Relaxed surfaces of AlHfMn2 (Fm-3m)

Miller indices refer to the conventional cell with roughly a = 6.2 Å. A slab's termination, or an adsorbate's site, needn't be the most stable one. Unless it was free, the lattice is the bulk crystal's, which may come from another functional.

A (100) slab (4 Al, 4 Hf and 8 Mn atoms, net moment 23.4 μB), relaxed in r2SCAN with the first 8 atoms held:
16
Lattice="4.4459 0 0 0 4.4459 0 0 0 26.0031" pbc="T T F"
Al 0 0 10.644
Hf 2.223 2.223 10.644
Mn 2.223 0 12.216
Mn 0 2.223 12.216
Hf 0 0 13.787
Al 2.223 2.223 13.787
Mn 2.223 0 15.359
Mn 0 2.223 15.359
Hf 0 0 7.435
Al 2.223 2.223 7.602
Mn 2.223 0 9.03
Mn 0 2.223 9.03
Al 0 0 16.918
Hf 2.223 2.223 16.945
Mn 2.223 0 18.628
Mn 0 2.223 18.628

A (110) slab (5 Al, 5 Hf and 10 Mn atoms, net moment 29.3 μB), relaxed in r2SCAN:
20
Lattice="4.4459 0 0 0 6.2875 0 0 0 23.8918" pbc="T T F"
Hf 0 3.144 7.39
Mn 2.223 1.516 7.534
Mn 2.223 4.772 7.534
Al 0 0 7.624
Mn 0 1.676 9.651
Al 2.223 3.144 9.714
Mn 0 4.611 9.651
Hf 2.223 0 9.759
Al 0 0 11.946
Mn 2.223 1.603 11.946
Hf 0 3.144 11.946
Mn 2.223 4.685 11.946
Hf 2.223 0 14.133
Mn 0 1.676 14.241
Al 2.223 3.144 14.178
Mn 0 4.611 14.241
Al 0 0 16.268
Mn 2.223 1.516 16.358
Mn 2.223 4.772 16.358
Hf 0 3.144 16.502

A (331) slab (16 Al, 16 Hf and 32 Mn atoms, net moment 97 μB), relaxed in r2SCAN:
64
Lattice="4.4459 0 0 0 19.3793 0 0 0 26.5396" pbc="T T F"
Hf 0 3.891 7.706
Mn 0 10.951 7.713
Mn 2.223 1.873 7.922
Al 0 0.18 8.337
Al 2.223 9.495 8.349
Hf 2.223 6.338 8.471
Mn 2.223 18.031 8.575
Mn 0 8.06 8.825
Hf 0 16.412 8.767
Mn 2.223 11.958 9.111
Mn 2.223 14.854 9.203
Al 0 13.323 9.519
Mn 0 5.41 9.625
Mn 0 2.314 9.822
Al 2.223 3.755 9.778
Hf 2.223 0.692 10.334
Hf 0 10.403 10.313
Mn 2.223 8.463 10.679
Mn 0 18.319 10.681
Al 2.223 16.809 10.999
Mn 2.223 5.813 11.309
Mn 0 15.273 11.308
Al 0 7.282 11.425
Hf 2.223 13.446 11.491
Hf 0 4.188 11.894
Mn 2.223 2.609 12.243
Mn 0 12.192 12.436
Al 0 1.019 12.479
Al 2.223 10.653 12.546
Mn 2.223 18.839 12.676
Mn 0 9.39 13.124
Hf 0 17.289 13.208
Hf 2.223 7.7 13.332
Mn 2.223 15.599 13.416
Mn 0 6.15 13.863
Al 0 14.336 13.993
Al 2.223 4.591 14.061
Mn 2.223 12.797 14.103
Mn 0 3.001 14.297
Hf 2.223 1.422 14.646
Hf 0 11.543 15.049
Al 2.223 17.707 15.115
Mn 2.223 9.716 15.232
Mn 0 19.176 15.23
Al 0 8.18 15.54
Mn 2.223 6.67 15.858
Mn 0 16.526 15.861
Hf 0 4.918 16.205
Hf 2.223 14.586 16.227
Mn 2.223 3.295 16.718
Al 0 1.855 16.762
Mn 2.223 0.2 16.914
Al 2.223 11.666 17.02
Mn 0 10.135 17.337
Mn 0 13.031 17.429
Mn 2.223 16.929 17.715
Hf 2.223 8.577 17.773
Mn 0 6.958 17.964
Hf 0 18.651 18.069
Al 2.223 5.43 18.203
Al 0 15.494 18.191
Mn 0 3.737 18.618
Hf 2.223 1.718 18.834
Mn 2.223 14.038 18.827

A (111) slab (3 Al, 3 Hf and 6 Mn atoms, net moment 17.6 μB), relaxed in r2SCAN with the first 4 atoms held:
12
Lattice="4.4459 0 0 -2.223 3.8503 0 0 0 24.9827" pbc="T T F"
Hf 2.223 1.283 11.13
Mn 0 0 12.038
Al 0 2.567 12.945
Mn 2.223 1.283 13.853
Hf 0 2.567 7.484
Mn 2.223 1.283 8.556
Al 0 0 9.281
Mn 0 2.567 10.052
Hf 0 0 14.807
Mn 0 2.567 15.899
Al 2.223 1.283 16.492
Mn 0 0 17.463

A (210) slab (16 Al, 16 Hf and 32 Mn atoms, net moment 96.5 μB), relaxed in r2SCAN:
64
Lattice="6.2875 0 0 0 14.0592 0 0 0 26.2474" pbc="T T F"
Hf 3.144 4.467 7.636
Al 0 4.162 7.744
Mn 1.696 2.116 8.163
Mn 4.591 2.116 8.163
Mn 1.546 9.277 8.211
Mn 4.741 9.277 8.211
Hf 3.144 13.715 8.436
Hf 0 6.917 8.772
Al 0 14.045 8.826
Al 3.144 7.078 9.074
Mn 1.439 11.864 9.604
Mn 4.848 11.864 9.604
Mn 1.589 4.931 9.67
Mn 4.698 4.931 9.67
Al 3.144 2.926 10.323
Hf 0 2.624 10.414
Al 0 9.728 10.352
Hf 3.144 9.815 10.397
Mn 1.848 0.605 10.524
Mn 4.44 0.605 10.524
Mn 1.413 7.633 11.048
Mn 4.875 7.633 11.048
Al 3.144 12.621 11.615
Al 0 5.505 11.72
Hf 0 13.036 11.716
Hf 3.144 5.619 11.76
Mn 1.438 10.729 12.356
Mn 4.85 10.729 12.356
Mn 1.631 3.51 12.467
Mn 4.656 3.51 12.467
Hf 3.144 1.27 12.918
Al 3.144 8.372 13.043
Al 0 1.469 13.205
Hf 0 8.571 13.33
Mn 1.512 6.331 13.781
Mn 4.775 6.331 13.781
Mn 1.706 13.172 13.891
Mn 4.581 13.172 13.891
Hf 0 4.222 14.488
Al 3.144 4.336 14.528
Hf 3.144 10.865 14.532
Al 0 11.28 14.632
Mn 1.731 2.208 15.199
Mn 4.557 2.208 15.199
Mn 1.296 9.237 15.723
Mn 4.991 9.237 15.723
Hf 3.144 7.218 15.834
Hf 0 0.027 15.85
Al 3.144 0.113 15.896
Al 0 6.915 15.925
Mn 1.554 4.91 16.577
Mn 4.733 4.91 16.577
Mn 1.704 12.037 16.643
Mn 4.583 12.037 16.643
Al 0 2.764 17.173
Al 3.144 9.856 17.422
Hf 3.144 2.924 17.475
Hf 0 10.186 17.811
Mn 1.597 0.564 18.037
Mn 4.69 0.564 18.037
Mn 1.447 7.726 18.084
Mn 4.84 7.726 18.084
Al 3.144 5.68 18.503
Hf 0 5.375 18.612
